Relaxed crystal structures

Be3SiS5 (C2221), relaxed in r2SCAN+rVV10:
{"group": "C222_1", "cell": {"a": 4.942, "b": 23.942, "c": 4.936}, "sites": [["Be", "4b", 0, 0.0507, 0.25], ["Be", "4b", 0, 0.2501, 0.25], ["Be", "4b", 0, 0.4505, 0.25], ["Si", "4b", 0, 0.6496, 0.25], ["S", "4a", 0.2437, 0, 0], ["S", "8c", 0.2468, 0.1001, 0.505], ["S", "8c", 0.249, 0.2003, 0.9995]]}

Be2SiS4 (I-42m), relaxed in r2SCAN+rVV10:
{"group": "I-42m", "cell": {"a": 4.978, "c": 9.531}, "sites": [["Si", "2a", 0, 0, 0], ["Be", "4d", 0, 0.5, 0.25], ["S", "8i", 0.2502, 0.2502, 0.1258]]}

BeSiB2S6 (C2), relaxed in r2SCAN+rVV10:
{"group": "C2", "cell": {"a": 4.839, "b": 13.754, "c": 4.746, "beta": 89.6}, "sites": [["Be", "2a", 0, 0, 0], ["B", "2b", 0, 0.5018, 0.5], ["Si", "2a", 0, 0.6815, 0], ["B", "2b", 0, 0.841, 0.5], ["S", "4c", 0.2565, 0.0847, 0.2638], ["S", "4c", 0.747, 0.2666, 0.2624], ["S", "4c", 0.2455, 0.4205, 0.2756]]}

Be2SiS4 (Pmn21), relaxed in r2SCAN+rVV10:
{"group": "Pmn2_1", "cell": {"a": 7.039, "b": 5.938, "c": 5.712}, "sites": [["Si", "2a", 0, 0.8247, 0], ["Be", "4b", 0.2487, 0.3333, 0.0021], ["S", "2a", 0, 0.8162, 0.3747], ["S", "2a", 0, 0.1648, 0.8799], ["S", "4b", 0.2496, 0.3341, 0.3744]]}

LiSiB6 (Imma), relaxed in r2SCAN+rVV10:
{"group": "Imma", "cell": {"a": 6.334, "b": 10.808, "c": 8.314}, "sites": [["B", "16j", 0.1512, 0.0557, 0.1678], ["B", "16j", 0.2211, 0.076, 0.9631], ["B", "8h", 0, 0.1654, 0.036], ["B", "8h", 0, 0.0877, 0.8356], ["Si", "8h", 0, 0.1413, 0.6012], ["Li", "4e", 0, 0.25, 0.3006], ["Li", "4d", 0.25, 0.25, 0.75]]}

NaSiB6 (Cmce), relaxed in r2SCAN+rVV10:
{"group": "Cmce", "cell": {"a": 6.114, "b": 11.267, "c": 8.646}, "sites": [["B", "16g", 0.1593, 0.038, 0.1635], ["B", "16g", 0.2343, 0.0774, 0.9672], ["B", "8f", 0, 0.1504, 0.0555], ["B", "8f", 0, 0.096, 0.8503], ["Si", "8f", 0, 0.3389, 0.1241], ["Na", "8f", 0, 0.182, 0.3441]]}

Na2Si3B12 (P42/mmc), relaxed in r2SCAN+rVV10:
{"group": "P4_2/mmc", "cell": {"a": 6.95, "c": 6.823}, "sites": [["B", "8o", 0, 0.6281, 0.221], ["B", "8q", 0.1236, 0.7146, 0], ["B", "8p", 0.5, 0.2149, 0.6269], ["Si", "4j", 0.2214, 0, 0], ["Si", "2f", 0.5, 0.5, 0.25], ["Na", "4k", 0.2335, 0.5, 0.5]]}

NaSiB6 (Imma), relaxed in r2SCAN+rVV10:
{"group": "Imma", "cell": {"a": 6.421, "b": 11.068, "c": 8.474}, "sites": [["B", "16j", 0.1511, 0.0545, 0.1655], ["B", "16j", 0.2204, 0.0741, 0.9631], ["B", "8h", 0, 0.1643, 0.0311], ["B", "8h", 0, 0.0837, 0.8353], ["Si", "8h", 0, 0.1356, 0.6013], ["Na", "4e", 0, 0.25, 0.3154], ["Na", "4d", 0.25, 0.25, 0.75]]}

NaSiB6 (Cmcm), relaxed in r2SCAN+rVV10:
{"group": "Cmcm", "cell": {"a": 22.383, "b": 8.567, "c": 6.286}, "sites": [["B", "16h", 0.1011, 0.4172, 0.4031], ["B", "16h", 0.0874, 0.2185, 0.474], ["B", "8g", 0.0435, 0.2883, 0.25], ["B", "8g", 0.0804, 0.0909, 0.25], ["B", "16h", 0.1468, 0.0876, 0.4072], ["B", "16h", 0.1632, 0.2868, 0.4788], ["B", "8g", 0.2014, 0.1989, 0.25], ["B", "8g", 0.1705, 0.4049, 0.25], ["Si", "8g", 0.0561, 0.8519, 0.25], ["Si", "8g", 0.2971, 0.1291, 0.25], ["Na", "4c", 0, 0.5674, 0.25], ["Na", "4a", 0, 0, 0], ["Na", "8g", 0.2179, 0.908, 0.25]]}
